Relaxed point defects in Ti3N2 (R-3c)

Each is one defect in a periodic cell, named by the atoms that it adds and removes. Nearby atoms may have rearranged, and its site needn't be the most stable one. Unless it was free, the lattice is the bulk crystal's, which may come from another functional.

One interstitial C atom (CN32Ti48), relaxed in r2SCAN with the lattice free:
81
Lattice="5.1665 8.9486 0 0 -17.8973 0 0 -29.8288 -9.6624" pbc="T T T"
N 0.003 -44.749 -9.562
N 2.587 -31.32 -9.562
N 5.164 -26.848 -9.562
Ti 0.878 -40.311 -8.452
Ti 0.915 -37.292 -8.466
Ti 3.423 -35.847 -8.462
Ti 0.83 -34.262 -8.462
Ti 3.5 -32.809 -8.462
Ti 0.833 -31.367 -8.466
Ti 3.413 -29.783 -8.452
Ti 0.92 -28.336 -8.452
Ti 3.42 -26.901 -8.452
Ti 0.839 -25.31 -8.466
Ti 3.472 -23.832 -8.452
Ti 3.403 -20.877 -8.452
N 0.004 -38.784 -7.358
N 2.584 -34.306 -7.364
N 2.586 -25.352 -7.358
N 5.163 -20.884 -7.358
C 2.584 -22.374 -7.253
N 2.584 -28.34 -7.141
N 0.006 -23.865 -7.148
N 5.164 -23.862 -7.148
N 2.582 -19.396 -7.148
Ti 1.756 -32.863 -6.053
Ti 1.765 -23.872 -6.054
Ti 4.291 -22.335 -6.054
Ti 1.697 -20.916 -6.054
Ti 1.749 -17.848 -6.053
Ti 4.249 -16.413 -6.053
Ti 1.669 -29.837 -6.044
Ti 4.339 -28.385 -6.044
Ti 1.746 -26.799 -6.044
Ti 4.254 -25.354 -6.04
Ti 4.33 -19.439 -6.04
Ti 4.336 -13.382 -6.04
N 0 -26.845 -4.944
N 0.005 -17.9 -4.944
N 2.582 -13.429 -4.944
N 2.584 -22.374 -4.783
N 0 -29.838 -4.73
N 2.579 -25.353 -4.73
N 0.007 -20.881 -4.73
N 2.584 -16.409 -4.743
Ti 0.831 -25.403 -3.623
Ti 0.913 -22.352 -3.59
Ti 3.439 -20.938 -3.59
Ti 0.838 -19.342 -3.623
Ti 3.492 -17.902 -3.636
Ti 0.837 -16.448 -3.636
Ti 3.424 -14.876 -3.636
Ti 0.917 -13.43 -3.623
Ti 3.417 -11.986 -3.639
Ti 0.832 -10.393 -3.639
Ti 3.504 -8.95 -3.639
Ti 3.401 -5.936 -3.59
N 2.584 -10.443 -2.589
N 2.585 -19.385 -2.516
N 0.006 -14.92 -2.516
N 5.162 -14.92 -2.516
N 0.007 -17.897 -2.328
N 2.584 -13.432 -2.328
N 2.584 -4.477 -2.254
N 5.162 0 -2.328
Ti 1.729 -11.879 -1.253
Ti 4.256 -10.465 -1.253
Ti 1.768 -8.984 -1.253
Ti 1.744 -17.941 -1.207
Ti 1.677 -14.915 -1.207
Ti 4.331 -13.476 -1.22
Ti 4.338 -7.414 -1.22
Ti 1.665 -5.97 -1.205
Ti 4.337 -4.527 -1.205
Ti 1.752 -2.934 -1.205
Ti 4.251 -1.49 -1.22
Ti 4.332 1.528 -1.207
N 0.002 -11.928 -0.114
N 2.584 -10.443 -0.06
N 2.589 -7.464 -0.114
N 2.584 1.489 -0.1
N 5.161 5.961 -0.114
